Relaxed crystal structures

ThPa2U (I4/mmm), relaxed in r2SCAN:
{"group": "I4/mmm", "cell": {"a": 4.628, "c": 9.664}, "sites": [["Th", "2a", 0, 0, 0], ["Pa", "4d", 0, 0.5, 0.25], ["U", "2b", 0, 0, 0.5]]}
